Relaxed structures: I4/mmm Tb2O2Te(103) on Fd-3m Si(110)

2 cells of Tb2O2Te(103) on 3 of Si(110), with [010] along [1-10]; the film is strained by −2.0% and −4.8% in the plane and +3.3% along its normal. The learned potential PET-MAD placed the film on the substrate, for up to three pairs of terminations. DFT then relaxed up to 6 Å on each side of the interface, with the rest of the substrate held and the rest of the film rigid, and the same atoms of each slab alone.

The interface (6 H, 32 O, 72 Si, 32 Tb and 16 Te atoms), relaxed in r2SCAN+rVV10:
158
Lattice="3.8403 0 0 0 16.293 0 0 0 60.48" pbc="T T F"
H 0.008 2.223 7.217
H 1.932 4.58 7.217
H 0.008 7.654 7.217
H 1.932 10.011 7.217
H 0.008 13.085 7.217
H 1.932 15.443 7.217
Si 1.927 0.02 8.433
Si 0.008 1.355 8.434
Si 1.927 5.451 8.433
Si 0.008 6.786 8.434
Si 1.927 10.882 8.433
Si 0.008 12.217 8.434
Si 0.006 2.723 10.333
Si 1.927 4.077 10.332
Si 0.006 8.154 10.333
Si 1.927 9.508 10.332
Si 0.006 13.585 10.333
Si 1.927 14.939 10.332
Si 1.922 0.004 12.247
Si 0.004 1.359 12.246
Si 1.922 5.435 12.247
Si 0.004 6.79 12.246
Si 1.922 10.866 12.247
Si 0.004 12.221 12.246
Si 0 2.716 14.16
Si 1.92 4.073 14.16
Si 0 8.146 14.16
Si 1.92 9.504 14.16
Si 0 13.578 14.16
Si 1.92 14.935 14.16
Si 1.92 0 16.08
Si 0 1.358 16.08
Si 1.92 5.431 16.08
Si 0 6.789 16.08
Si 1.92 10.862 16.08
Si 0 12.22 16.08
Si 0 2.716 18.001
Si 1.92 4.073 18.001
Si 0 8.146 18.001
Si 1.92 9.504 18.001
Si 0 13.578 18.001
Si 1.92 14.935 18.001
Si 1.92 0 19.921
Si 0 1.358 19.921
Si 1.92 5.431 19.921
Si 0 6.789 19.921
Si 1.92 10.862 19.921
Si 0 12.22 19.921
Si 0 2.716 21.841
Si 1.92 4.073 21.841
Si 0 8.146 21.841
Si 1.92 9.504 21.841
Si 0 13.578 21.841
Si 1.92 14.935 21.841
Si 1.92 0 23.761
Si 0 1.358 23.761
Si 1.92 5.431 23.761
Si 0 6.789 23.761
Si 1.92 10.862 23.761
Si 0 12.22 23.761
Si 0 2.698 25.709
Si 1.916 4.045 25.651
Si 3.834 8.157 25.671
Si 1.924 9.495 25.65
Si 0.02 13.578 25.689
Si 1.935 14.954 25.717
Si 1.831 5.457 27.486
Si 0.078 12.156 27.549
Si 3.771 6.781 27.575
Si 1.993 10.812 27.567
Si 1.936 0.025 27.687
Si 0.001 1.385 27.709
Si 3.715 3.01 29.445
Si 0.073 8.179 29.444
Si 2.09 14.735 29.411
Si 1.828 4.381 29.541
Si 1.989 9.558 29.514
Si 0.151 13.346 29.536
O 0.107 7.4 31.025
O 2.177 15.376 31.037
Tb 0.132 5.224 31.927
Te 2.646 2.34 31.962
Tb 2.108 13.029 32.033
Tb 0.31 16.042 32.014
Tb 2.038 8.22 32.083
Te 0.14 10.627 32.47
O 2.054 6.079 32.716
O 0.184 14.073 32.793
O 0.169 4.642 34.136
O 2.086 12.831 34.287
Tb 2.081 5.493 34.922
Te 2.008 16.278 34.876
Tb 0.152 2.583 35.013
Te 0.164 8.043 35.037
Tb 2.081 10.726 35.046
Tb 0.163 13.62 35.017
O 2.079 3.405 35.743
O 0.161 11.574 35.84
O 0.16 2.075 37.225
O 2.08 10.222 37.225
Tb 0.159 0.007 37.959
Tb 2.081 2.871 37.985
Te 0.162 5.508 37.975
Tb 2.079 8.153 37.959
Tb 0.16 11.017 37.985
Te 2.082 13.655 37.975
O 2.079 0.804 38.718
O 0.159 8.95 38.718
O 2.08 7.66 40.166
O 0.16 15.807 40.166
Tb 2.081 0.309 40.926
Te 0.162 2.946 40.916
Tb 2.079 5.591 40.9
Tb 0.16 8.455 40.926
Te 2.082 11.093 40.916
Tb 0.159 13.738 40.9
O 0.159 6.389 41.66
O 2.079 14.535 41.66
O 2.08 5.098 43.108
O 0.16 13.245 43.108
Tb 2.079 3.03 43.841
Tb 0.159 11.176 43.841
Te 0.162 0.385 43.858
Tb 0.16 5.894 43.868
Te 2.082 8.531 43.858
Tb 2.081 14.04 43.868
O 0.159 3.827 44.601
O 2.079 11.973 44.601
O 2.08 2.536 46.049
O 0.16 10.683 46.049
Tb 2.079 0.468 46.783
Tb 0.16 3.332 46.809
Te 2.082 5.969 46.799
Tb 0.159 8.614 46.783
Tb 2.081 11.478 46.809
Te 0.162 14.116 46.799
O 0.159 1.265 47.543
O 2.079 9.411 47.543
O 0.159 8.11 48.955
O 2.079 16.256 48.955
Tb 0.158 6.012 49.628
Tb 2.079 14.158 49.628
Tb 0.159 0.779 49.735
Te 2.079 3.385 49.732
Tb 2.079 8.925 49.735
Te 0.159 11.531 49.732
O 2.079 6.807 50.371
O 0.158 14.954 50.371
O 0.16 5.537 51.84
O 2.08 13.684 51.84
Tb 2.08 6.385 52.51
Tb 0.159 14.531 52.51
Te 2.08 0.826 52.674
Tb 0.158 3.518 52.661
Te 0.16 8.973 52.674
Tb 2.078 11.665 52.661
O 2.08 4.337 53.38
O 0.16 12.484 53.38

The strained slab of I4/mmm Tb2O2Te(103) alone (32 O, 32 Tb and 16 Te atoms), relaxed in r2SCAN+rVV10:
80
Lattice="3.8403 0 0 0 16.293 0 0 0 35.84" pbc="T T F"
O 0.183 7.136 6.849
O 2.103 15.282 6.849
Te 2.103 2.51 7.581
Tb 2.103 7.968 7.573
Te 0.183 10.656 7.581
Tb 0.183 16.114 7.573
Tb 0.183 5.08 7.728
Tb 2.103 13.226 7.728
O 2.103 5.944 8.419
O 0.183 14.09 8.419
O 0.183 4.668 9.883
O 2.103 12.814 9.883
Tb 0.183 2.545 10.541
Te 0.182 8.089 10.54
Tb 2.103 10.691 10.541
Te 2.103 16.235 10.54
Tb 2.103 5.478 10.641
Tb 0.183 13.624 10.641
O 2.103 3.37 11.328
O 0.183 11.517 11.328
O 0.182 2.071 12.76
O 2.103 10.217 12.76
Tb 0.182 0.002 13.493
Tb 2.103 2.866 13.52
Te 0.185 5.503 13.509
Tb 2.102 8.149 13.493
Tb 0.183 11.012 13.52
Te 2.105 13.65 13.509
O 2.102 0.799 14.253
O 0.181 8.946 14.253
O 2.103 7.655 15.701
O 0.182 15.802 15.701
Tb 2.102 5.587 16.435
Tb 0.182 13.733 16.435
Tb 2.103 0.304 16.461
Te 0.185 2.942 16.451
Tb 0.183 8.45 16.461
Te 2.105 11.088 16.451
O 0.181 6.384 17.195
O 2.102 14.53 17.195
O 2.103 5.093 18.643
O 0.182 13.24 18.643
Te 0.185 0.38 19.392
Tb 2.102 3.025 19.376
Tb 0.183 5.889 19.403
Te 2.105 8.526 19.392
Tb 0.182 11.171 19.376
Tb 2.103 14.035 19.403
O 0.181 3.822 20.136
O 2.102 11.968 20.136
O 2.103 2.531 21.584
O 0.182 10.678 21.584
Tb 2.102 0.463 22.318
Tb 0.183 3.327 22.344
Te 2.105 5.964 22.334
Tb 0.182 8.609 22.318
Tb 2.103 11.473 22.344
Te 0.185 14.111 22.334
O 0.181 1.26 23.078
O 2.102 9.406 23.078
O 0.182 8.105 24.49
O 2.102 16.251 24.49
Tb 0.181 6.007 25.163
Tb 2.101 14.153 25.163
Tb 0.182 0.774 25.27
Te 2.102 3.38 25.267
Tb 2.102 8.92 25.27
Te 0.182 11.527 25.267
O 2.101 6.802 25.906
O 0.181 14.949 25.906
O 0.183 5.532 27.375
O 2.103 13.679 27.375
Tb 2.102 6.38 28.045
Tb 0.182 14.527 28.045
Te 2.103 0.821 28.209
Tb 0.181 3.513 28.196
Te 0.183 8.968 28.209
Tb 2.101 11.66 28.196
O 2.103 4.332 28.915
O 0.183 12.479 28.915
